Relaxed surfaces of La2TiN3 (Immm)

Miller indices refer to the conventional cell with roughly a = 4.0 Å, b = 3.6 Å, c = 12.9 Å. A slab's termination, or an adsorbate's site, needn't be the most stable one. Unless it was free, the lattice is the bulk crystal's, which may come from another functional.

A (103) slab (16 La, 24 N and 8 Ti atoms), relaxed in r2SCAN with the first 18 atoms held:
48
Lattice="7.2406 0 0 -1.8101 8.8891 0 0 0 27.6166" pbc="T T F"
La 1.81 5.517 12.18
La 5.43 5.517 12.18
Ti 0 2.719 12.332
Ti 3.62 2.719 12.332
La 0 8.811 12.484
La 3.62 8.811 12.484
N 0 4.233 13.726
N 3.62 4.233 13.726
N 0 1.36 13.808
N 3.62 1.36 13.808
N 1.81 7.375 13.891
N 5.43 7.375 13.891
La 1.81 2.798 15.133
La 5.43 2.798 15.133
Ti 0 0 15.285
Ti 3.62 0 15.285
La 0 6.091 15.437
La 3.62 6.091 15.437
N 5.429 0.474 8.423
N 1.808 5.409 8.822
N 5.431 5.457 8.848
La 1.876 8.16 9.208
La 5.361 8.152 9.21
Ti 3.619 5.442 9.494
Ti 0.001 5.454 9.542
La 5.432 2.446 9.611
La 1.808 2.632 9.757
N 3.609 7.033 10.613
N 0.064 1.186 10.841
N 3.559 1.205 10.834
N 0.035 4.009 10.782
N 3.586 4.051 10.793
N 0.01 6.924 10.759
N 0.061 1.515 16.783
N 3.557 1.533 16.776
N 1.775 7.599 16.835
N 5.464 7.557 16.824
N 1.8 4.684 16.857
N 5.441 4.575 17.004
La 1.812 0.087 17.86
La 5.429 0.273 18.006
Ti 1.809 6.154 18.075
Ti 5.432 6.166 18.123
La -0.066 3.448 18.409
La 3.689 3.456 18.406
N 0.002 6.199 18.795
N 3.619 6.152 18.769
N 5.432 2.245 19.193

A (112) slab (16 La, 24 N and 8 Ti atoms), relaxed in RPBE with the first 22 atoms held:
48
Lattice="7.1268 0 0 0.4113 10.9089 0 0 0 25.6832" pbc="T T F"
La 4.954 0.619 10.836
N 5.16 3.343 10.793
La 5.16 6.074 10.836
N 5.366 8.797 10.793
Ti 3.239 3.415 11.586
Ti 3.444 8.87 11.586
La 1.318 0.756 12.337
La 1.523 6.211 12.337
N 1.317 3.488 12.38
N 1.523 8.942 12.38
N 3.813 4.893 12.842
N 4.018 10.348 12.842
N 6.103 0.845 13.304
La 6.102 3.576 13.346
N 6.308 6.299 13.304
La 6.308 9.03 13.346
Ti 4.181 0.917 14.097
Ti 4.387 6.372 14.097
La 2.466 3.713 14.848
La 2.671 9.167 14.848
N 2.259 0.99 14.89
N 2.465 6.444 14.89
La 4.101 9.117 8.186
N 2.012 9.696 8.199
N 3.871 0.483 8.445
La 3.982 2.867 8.588
Ti 1.871 0.502 9.035
Ti 2.058 6.097 9.177
N 2.805 4.578 9.902
N 0.307 6.025 9.867
La 0.593 8.881 9.903
N 0.189 0.565 10.087
La 0.478 3.328 10.07
N 2.912 7.458 10.178
N 2.662 1.884 10.394
N 4.757 2.448 15.289
N 4.919 7.783 15.505
La 6.941 1.004 15.613
N 7.231 3.768 15.596
La 7.238 6.36 15.78
N 0.397 9.216 15.816
N 5.025 10.663 15.781
Ti 5.772 9.144 16.506
Ti 5.549 3.831 16.648
La 3.438 1.465 17.096
N 3.548 3.849 17.238
N 5.818 5.545 17.484
La 3.73 6.125 17.497

A (112) slab (16 La, 24 N and 8 Ti atoms), relaxed in RPBE with the first 31 atoms held:
48
Lattice="7.1268 0 0 0.4113 10.9089 0 0 0 25.6832" pbc="T T F"
La 4.101 9.117 6.936
N 2.012 9.696 6.949
N 3.871 0.483 7.195
La 3.982 2.867 7.338
Ti 1.871 0.502 7.785
Ti 2.058 6.097 7.927
N 0.307 6.025 8.617
N 2.805 4.578 8.652
La 0.593 8.881 8.653
N 0.189 0.565 8.837
La 0.478 3.328 8.82
N 2.912 7.458 8.928
N 2.662 1.884 9.144
N 5.16 3.343 9.543
N 5.366 8.797 9.543
La 4.954 0.619 9.586
La 5.16 6.074 9.586
Ti 3.239 3.415 10.336
Ti 3.444 8.87 10.336
La 1.318 0.756 11.087
N 1.317 3.488 11.13
La 1.523 6.211 11.087
N 1.523 8.942 11.13
N 3.813 4.893 11.592
N 4.018 10.348 11.592
N 6.103 0.845 12.054
La 6.102 3.576 12.096
N 6.308 6.299 12.054
La 6.308 9.03 12.096
Ti 4.181 0.917 12.847
Ti 4.387 6.372 12.847
La 2.483 3.737 13.538
La 2.77 9.166 13.615
N 2.127 1.076 13.742
N 2.564 6.369 13.779
N 4.746 2.447 14.026
N 4.95 7.795 14.235
N 7.208 3.831 14.322
La 6.94 1.005 14.39
La 7.25 6.352 14.547
N 4.964 10.64 14.502
N 0.415 9.236 14.551
Ti 5.793 9.152 15.24
Ti 5.544 3.835 15.393
La 3.398 1.483 15.844
N 3.547 3.844 15.984
N 5.806 5.556 16.209
La 3.695 6.119 16.234

A (112) slab with N added as an adsorbate (16 La, 25 N and 8 Ti atoms, net moment 0.9 μB), relaxed in RPBE with the first 31 atoms held:
49
Lattice="7.1268 0 0 0.4113 10.9089 0 0 0 25.6832" pbc="T T F"
La 4.101 9.117 6.936
N 2.012 9.696 6.949
N 3.871 0.483 7.195
La 3.982 2.867 7.338
Ti 1.871 0.502 7.785
Ti 2.058 6.097 7.927
N 0.307 6.025 8.617
N 2.805 4.578 8.652
La 0.593 8.881 8.653
N 0.189 0.565 8.837
La 0.478 3.328 8.82
N 2.912 7.458 8.928
N 2.662 1.884 9.144
N 5.16 3.343 9.543
N 5.366 8.797 9.543
La 4.954 0.619 9.586
La 5.16 6.074 9.586
Ti 3.239 3.415 10.336
Ti 3.444 8.87 10.336
La 1.318 0.756 11.087
N 1.317 3.488 11.13
La 1.523 6.211 11.087
N 1.523 8.942 11.13
N 3.813 4.893 11.592
N 4.018 10.348 11.592
N 6.103 0.845 12.054
La 6.102 3.576 12.096
N 6.308 6.299 12.054
La 6.308 9.03 12.096
Ti 4.181 0.917 12.847
Ti 4.387 6.372 12.847
La 2.456 3.699 13.504
La 2.782 9.174 13.594
N 2.148 1.017 13.771
N 2.585 6.347 13.801
N 4.661 2.451 14.132
N 7.202 3.768 14.311
N 4.973 7.729 14.319
La 6.954 0.988 14.408
N 4.992 10.569 14.452
La 7.297 6.338 14.568
N 0.449 9.207 14.56
Ti 5.831 9.133 15.253
Ti 5.649 3.814 15.449
La 3.431 1.296 15.854
La 3.804 6.302 16.116
N 3.693 3.786 16.225
N 5.889 5.544 16.245
N 2.478 3.847 16.455

A (112) slab with N added as an adsorbate (16 La, 25 N and 8 Ti atoms, net moment 1 μB), relaxed in RPBE with the first 31 atoms held:
49
Lattice="7.1268 0 0 0.4113 10.9089 0 0 0 25.6832" pbc="T T F"
La 4.101 9.117 6.936
N 2.012 9.696 6.949
N 3.871 0.483 7.195
La 3.982 2.867 7.338
Ti 1.871 0.502 7.785
Ti 2.058 6.097 7.927
N 0.307 6.025 8.617
N 2.805 4.578 8.652
La 0.593 8.881 8.653
N 0.189 0.565 8.837
La 0.478 3.328 8.82
N 2.912 7.458 8.928
N 2.662 1.884 9.144
N 5.16 3.343 9.543
N 5.366 8.797 9.543
La 4.954 0.619 9.586
La 5.16 6.074 9.586
Ti 3.239 3.415 10.336
Ti 3.444 8.87 10.336
La 1.318 0.756 11.087
N 1.317 3.488 11.13
La 1.523 6.211 11.087
N 1.523 8.942 11.13
N 3.813 4.893 11.592
N 4.018 10.348 11.592
N 6.103 0.845 12.054
La 6.102 3.576 12.096
N 6.308 6.299 12.054
La 6.308 9.03 12.096
Ti 4.181 0.917 12.847
Ti 4.387 6.372 12.847
La 2.671 9.185 13.486
N 2.124 1.153 13.579
La 2.477 3.687 13.575
N 2.296 6.618 13.552
N 4.671 2.587 13.829
N 4.925 7.907 14.036
La 7.172 6.393 14.406
N 5.093 10.748 14.376
La 6.994 0.973 14.514
N 7.269 3.824 14.469
N 0.495 9.18 14.703
N 4.66 5.307 14.78
Ti 5.507 3.578 15.233
Ti 5.707 9.176 15.214
La 3.57 6.999 15.948
La 3.655 0.842 16.219
N 5.379 2.144 16.513
N 4.473 9.009 16.635
